Crystal record: GaAlS3 (Pnma)

The starting structure is a guess, made by putting other elements into another crystal's structure, and relaxing or resizing it with learned potentials.

We optimised the atoms and lattice with plane-wave HSE06 in our DFT code, keeping the symmetry. We then ran SCAN (GPAW) on the result. For comparison we relaxed it with r2SCAN (our DFT code) and the machine-learned potential PET-OMat-S.

Computing times, on virtual CPUs of a shared AMD EPYC server
Method | k-points | One run
HSE06 (our DFT code) | 2×6×2 | 1.8 min on 2 CPUs
r2SCAN (our DFT code) | 2×6×2 | 46 s on 1 CPU
SCAN (GPAW) | 2×6×2 | not given
HISS (our DFT code) | 2×5×2 | 1.8 min on 2 CPUs
PET-OMat-S | n/a | under 1 s on 1 CPU
One run is the wall time to compute the 20-atom cell from scratch, at fixed geometry with those k-points, plus any analysis of its bands, orbitals and charges, which differs between methods. Semilocal runs correct the energies, forces and stresses of HISS (our DFT code) for a coarse k-mesh, and a single run's time leaves them out.

The formation energy's elemental references include the S8 molecule.

Property | Method and value
Band gap (eV) | HSE06 gives 3.83, r2SCAN gives 3.22, SCAN gives 3.20
Formation energy (eV/atom) | HSE06 gives −1.017, r2SCAN gives −1.060, PET-OMat-S gives −0.880
Volume per atom (Å³) | HSE06 gives 20.98, r2SCAN gives 20.89, PET-OMat-S gives 21.50
Bulk modulus (GPa) | PET-OMat-S gives 40
Harmonic-mean electron mass (m_e) | r2SCAN gives 0.551
Harmonic-mean hole mass (m_e) | r2SCAN gives 2.66
Shear modulus (GPa) | PET-OMat-S gives 23
Debye temperature from elasticity (K) | PET-OMat-S gives 331
Highest TO phonon at Γ (cm⁻¹) | PET-OMat-S gives 421

In HSE06 the gap is nearly direct. PBEsol in our DFT code disagrees on the harmonic-mean hole mass, giving 1.31 m_e.

At 0 K, PBEsol in our DFT code finds no imaginary vibration at the zone centre.

The crystal is orthorhombic, Pnma (No. 62), with a = 9.888 Å, b = 3.571 Å, c = 11.882 Å. Its sites are Al 4c (0.397, 1/4, 0.1096); S 4c (0.238, 3/4, 0.1048), 4c (0.403, 1/4, 0.3150), 4c (0.072, 3/4, 0.4036); Ga 4c (0.238, 1/4, 0.7954). Al has 6 S at 2.38 to 2.49 Å; Ga has 4 S at 2.28 Å.